Relaxed surfaces of GaCr5Se8 (C2/m)

Miller indices refer to the conventional cell with roughly a = 18.6 Å, b = 3.6 Å, c = 8.9 Å, beta = 104.6°. A slab's termination, or an adsorbate's site, needn't be the most stable one. Unless it was free, the lattice is the bulk crystal's, which may come from another functional.

A (20-1) slab (20 Cr, 4 Ga and 32 Se atoms, net moment 60 μB), relaxed in r2SCAN with the first 18 atoms held:
56
Lattice="7.3094 0 0 1.8273 11.1384 0 0 0 29.026" pbc="T T F"
Se 3.655 4.017 11.934
Se 7.309 4.017 11.934
Se 1.827 1.064 13.19
Se 5.482 1.064 13.19
Se 3.655 8.565 13.384
Se 7.309 8.565 13.384
Cr 1.827 10.278 13.367
Cr 5.482 10.278 13.367
Ga 1.827 5.994 14.513
Ga 5.482 5.994 14.513
Se 3.655 3.424 15.642
Se 7.309 3.424 15.642
Cr 1.827 1.71 15.659
Cr 5.482 1.71 15.659
Se 1.827 10.925 15.836
Se 5.482 10.925 15.836
Se 3.655 7.972 17.092
Se 7.309 7.972 17.092
Ga 7.3 0.127 8.25
Se 3.645 8.467 8.245
Se 7.321 8.466 8.243
Se 3.66 4.936 8.407
Se 7.305 4.934 8.406
Cr 1.83 6.79 8.425
Cr 5.482 6.793 8.417
Se 1.817 1.99 9.719
Se 5.492 1.987 9.723
Cr 1.823 4.417 10.262
Cr 5.486 4.412 10.26
Se 5.483 6.87 10.847
Cr 3.661 8.541 10.828
Cr 7.305 8.541 10.827
Se 1.828 10.242 10.837
Se 1.827 6.869 10.854
Se 5.483 10.243 10.865
Cr 3.651 1.586 11.361
Cr 7.312 1.621 11.399
Cr 7.306 10.368 17.627
Cr 3.658 10.402 17.665
Se 1.827 1.745 18.161
Se 5.482 1.746 18.189
Cr 3.648 3.448 18.198
Cr 7.314 3.448 18.199
Se 1.826 5.118 18.179
Se 5.482 5.12 18.172
Cr 1.823 7.577 18.766
Cr 5.486 7.572 18.764
Se 1.817 10.002 19.303
Se 5.493 9.999 19.307
Cr 1.828 5.195 20.609
Cr 5.479 5.198 20.601
Se 3.649 7.053 20.619
Se 7.313 7.055 20.62
Ga 5.492 0.723 20.776
Se 3.664 3.522 20.781
Se 7.297 3.523 20.783

A (20-1) slab (10 Cr, 2 Ga and 16 Se atoms, net moment 30 μB), relaxed in r2SCAN with the first 9 atoms held:
28
Lattice="3.6547 0 0 1.8273 11.1384 0 0 0 27.8969" pbc="T T F"
Cr 3.655 1.595 11.376
Se 3.655 4.017 11.934
Se 1.827 1.064 13.19
Se 3.655 8.565 13.384
Cr 1.827 10.278 13.367
Ga 1.827 5.994 14.513
Se 3.655 3.424 15.642
Cr 1.827 1.71 15.659
Se 1.827 10.925 15.836
Se 3.657 8.472 8.213
Ga 3.624 0.072 8.258
Se 3.656 4.954 8.385
Cr 1.829 6.792 8.414
Se 1.826 1.973 9.673
Cr 1.828 4.418 10.26
Se 1.828 6.851 10.848
Cr 3.656 8.519 10.838
Se 1.828 10.233 10.792
Se 3.654 7.947 17.032
Cr 3.654 10.349 17.676
Se 1.827 5.096 18.114
Se 1.827 1.715 18.155
Cr 3.655 3.415 18.203
Cr 1.827 7.568 18.707
Se 1.827 9.965 19.293
Cr 1.827 5.223 20.525
Se 3.654 7.082 20.549
Se 3.654 3.57 20.752

A (20-1) slab (10 Cr, 2 Ga and 16 Se atoms, net moment 30 μB), relaxed in r2SCAN with the first 9 atoms held:
28
Lattice="3.6547 0 0 1.8273 11.1384 0 0 0 27.8969" pbc="T T F"
Cr 3.655 1.595 11.376
Se 3.655 4.017 11.934
Se 1.827 1.064 13.19
Se 3.655 8.565 13.384
Cr 1.827 10.278 13.367
Ga 1.827 5.994 14.513
Se 3.655 3.424 15.642
Cr 1.827 1.71 15.659
Se 1.827 10.925 15.836
Se 3.667 8.472 8.206
Ga 5.077 11.017 8.206
Se 3.663 4.96 8.389
Cr 1.83 6.782 8.435
Se 1.823 1.967 9.694
Cr 1.833 4.41 10.262
Cr 3.665 8.518 10.839
Se 1.84 10.236 10.799
Se 1.835 6.849 10.887
Se 3.655 7.947 17.028
Cr 3.655 10.347 17.673
Se 1.827 5.096 18.114
Se 1.827 1.712 18.156
Cr 3.654 3.413 18.203
Cr 1.827 7.567 18.703
Se 1.827 9.96 19.292
Cr 1.827 5.222 20.526
Se 3.655 7.081 20.549
Se 3.655 3.57 20.752
